Relaxed structures: Fm-3m ZrN(100) on R-3m B(01-12)

5 cells of ZrN(100) on 2 of B(01-12), with [031] along [20-2-1]; the film is strained by −1.6% and −4.4% in the plane and +1.1% along its normal. The learned potential PET-MAD placed the film on the substrate, for up to three pairs of terminations. DFT then relaxed up to 6 Å on each side of the interface, with the rest of the substrate held and the rest of the film rigid, and the same atoms of each slab alone.

The interface (120 B, 30 N and 30 Zr atoms), relaxed in r2SCAN+rVV10:
180
Lattice="4.896 5.0373 0 -4.896 5.0373 0 0 0 44.8" pbc="T T F"
B -2.446 7.467 7.02
B 2.45 7.467 7.02
B -3.257 3.79 7.371
B -1.638 3.792 7.367
B 1.639 3.79 7.371
B 3.258 3.792 7.367
B -0.882 2.328 7.912
B 0.881 2.325 7.915
B -0.882 7.366 7.912
B 0.881 7.363 7.915
B -2.448 6.414 8.359
B 2.448 6.414 8.359
B -2.447 4.796 8.472
B 2.449 4.796 8.472
B -0.985 3.833 8.96
B 0.984 3.832 8.962
B -0.985 8.871 8.96
B 0.984 8.869 8.962
B -1.583 2.269 9.587
B 1.583 2.267 9.588
B -1.583 7.306 9.587
B 1.583 7.304 9.588
B -2.449 3.777 9.97
B 2.447 3.778 9.97
B -0.001 4.814 10.35
B -0.001 9.851 10.35
B -0.872 1.284 10.736
B 0.874 1.282 10.738
B -0.872 6.321 10.736
B 0.874 6.319 10.738
B -3.453 4.736 11.384
B -1.443 4.736 11.384
B 1.443 4.736 11.384
B 3.453 4.736 11.384
B 0 3.766 11.832
B 0 8.804 11.832
B 0 2.107 11.972
B 0 7.144 11.972
B -3.453 6.175 12.421
B -1.443 6.175 12.421
B 1.443 6.175 12.421
B 3.453 6.175 12.421
B -4.025 4.613 13.081
B -0.871 4.613 13.081
B 0.871 4.613 13.081
B 4.025 4.613 13.081
B 0 1.101 13.453
B 0 6.139 13.453
B -2.448 7.152 13.862
B 2.448 7.152 13.862
B -3.319 3.64 14.233
B -1.577 3.64 14.233
B 1.577 3.64 14.233
B 3.319 3.64 14.233
B -1.005 2.078 14.893
B 1.005 2.078 14.893
B -1.005 7.115 14.893
B 1.005 7.115 14.893
B -2.448 6.146 15.342
B 2.448 6.146 15.342
B -2.448 4.487 15.482
B 2.448 4.487 15.482
B -1.005 3.517 15.931
B 1.005 3.517 15.931
B -1.005 8.554 15.931
B 1.005 8.554 15.931
B -1.577 1.955 16.591
B 1.577 1.955 16.591
B -1.577 6.992 16.591
B 1.577 6.992 16.591
B -2.448 3.481 16.962
B 2.448 3.481 16.962
B 0 4.494 17.372
B 0 9.531 17.372
B -0.871 0.982 17.743
B 0.871 0.982 17.743
B -0.871 6.019 17.743
B 0.871 6.019 17.743
B -3.453 4.457 18.403
B -1.443 4.457 18.403
B 1.443 4.457 18.403
B 3.453 4.457 18.403
B 0 3.488 18.852
B 0 8.525 18.852
B 0 1.828 18.992
B 0 6.866 18.992
B -3.452 5.894 19.444
B -1.444 5.896 19.445
B 1.445 5.898 19.443
B 3.452 5.896 19.442
B -4.027 4.332 20.099
B -0.869 4.338 20.094
B 0.87 4.335 20.092
B 4.024 4.334 20.094
B 0.002 0.822 20.476
B 0.001 5.863 20.476
B -2.447 6.87 20.898
B 2.453 6.885 20.887
B -1.584 3.37 21.239
B 1.582 3.359 21.232
B -1.581 8.396 21.246
B 1.587 8.399 21.245
B -1.01 1.81 21.924
B 1.002 1.801 21.912
B -0.999 6.827 21.92
B 1.007 6.828 21.917
B -2.441 5.882 22.409
B 2.448 5.882 22.378
B -2.449 4.236 22.483
B 2.447 4.246 22.467
B -0.944 3.297 22.921
B 0.922 3.287 22.906
B -0.906 8.327 22.904
B 0.917 8.315 22.939
B -1.607 1.769 23.604
B 1.618 1.823 23.572
B 1.531 6.734 23.622
B -1.551 6.823 23.628
B -2.473 3.245 23.898
B 2.486 3.271 23.875
Zr 3.064 5.076 25.406
Zr -0.83 2.961 25.617
Zr 0.163 6.093 25.697
Zr -3.677 4.037 25.85
Zr -2.691 7.093 25.917
N 0.11 0.939 26.183
N 1.092 4.11 26.152
N -1.753 5.03 26.202
N -0.712 8.121 26.175
N 2.155 7.015 26.282
Zr 0.175 1.025 28.294
N -3.732 4.044 28.333
Zr 1.151 4.063 28.285
N -2.769 7.069 28.342
Zr -0.804 8.086 28.327
N -0.786 3.041 28.384
Zr -1.765 5.051 28.357
N 0.179 6.071 28.387
Zr 2.143 7.056 28.363
N 3.109 5.044 28.464
N 0.177 1.023 30.728
Zr -0.802 3.038 30.728
Zr -3.74 4.045 30.728
N 1.156 4.045 30.728
N -1.781 5.052 30.728
Zr 3.115 5.052 30.728
Zr 0.177 6.06 30.728
Zr -2.76 7.067 30.728
N 2.136 7.067 30.728
N -0.802 8.075 30.728
Zr 0.177 1.023 33.043
N -0.802 3.038 33.043
N -3.74 4.045 33.043
Zr 1.156 4.045 33.043
Zr -1.781 5.052 33.043
N 3.115 5.052 33.043
N 0.177 6.06 33.043
N -2.76 7.067 33.043
Zr 2.136 7.067 33.043
Zr -0.802 8.075 33.043
Zr -0.804 3.036 35.338
Zr -3.741 4.043 35.338
Zr 3.113 5.051 35.338
Zr 0.175 6.058 35.338
Zr -2.762 7.066 35.338
N 0.178 1.02 35.375
N 1.157 4.043 35.375
N -1.781 5.05 35.375
N 2.136 7.065 35.375
N -0.802 8.073 35.375
Zr 0.177 1.022 37.552
Zr 1.156 4.045 37.552
Zr -1.781 5.052 37.552
Zr 2.135 7.067 37.552
Zr -0.802 8.074 37.552
N -0.801 3.037 37.782
N -3.738 4.044 37.782
N 3.116 5.052 37.782
N 0.178 6.059 37.782
N -2.759 7.067 37.782

The strained slab of Fm-3m ZrN(100) alone (30 N and 30 Zr atoms), relaxed in r2SCAN+rVV10:
60
Lattice="4.896 5.0373 0 -4.896 5.0373 0 0 0 25.6" pbc="T T F"
N 0.045 1.069 6.945
N 1.025 4.092 6.945
N -1.913 5.099 6.945
N 2.004 7.114 6.945
N -0.934 8.122 6.945
Zr 2.004 2.077 7.099
Zr -0.934 3.084 7.099
Zr -3.871 4.092 7.099
Zr 2.983 5.099 7.099
Zr 0.046 6.107 7.099
Zr 0.045 1.069 9.332
N 2.004 2.077 9.309
N -0.934 3.084 9.309
N -3.871 4.092 9.309
Zr 1.025 4.092 9.332
Zr -1.913 5.099 9.332
N 2.983 5.099 9.309
N 0.045 6.107 9.309
Zr 2.004 7.114 9.332
Zr -0.934 8.122 9.332
N 0.045 1.069 11.643
Zr 2.004 2.077 11.643
Zr -0.934 3.084 11.643
Zr -3.872 4.092 11.643
N 1.024 4.092 11.643
N -1.913 5.099 11.643
Zr 2.983 5.099 11.643
Zr 0.045 6.106 11.643
N 2.004 7.114 11.643
N -0.934 8.121 11.643
Zr 0.045 1.069 13.958
N 2.004 2.077 13.958
N -0.934 3.084 13.958
N -3.872 4.092 13.958
Zr 1.024 4.092 13.958
Zr -1.913 5.099 13.958
N 2.983 5.099 13.958
N 0.045 6.106 13.958
Zr 2.004 7.114 13.958
Zr -0.934 8.121 13.958
N 0.046 1.067 16.289
Zr 2.002 2.075 16.252
Zr -0.935 3.082 16.252
Zr -3.873 4.09 16.252
N 1.025 4.089 16.289
N -1.913 5.097 16.289
Zr 2.981 5.097 16.252
Zr 0.044 6.105 16.252
N 2.004 7.112 16.289
N -0.933 8.119 16.289
Zr 0.045 1.069 18.467
Zr 1.024 4.091 18.467
Zr -1.913 5.098 18.467
Zr 2.004 7.114 18.467
Zr -0.934 8.121 18.467
N 2.005 2.076 18.697
N -0.932 3.083 18.697
N -3.87 4.091 18.697
N 2.984 5.098 18.697
N 0.047 6.106 18.697
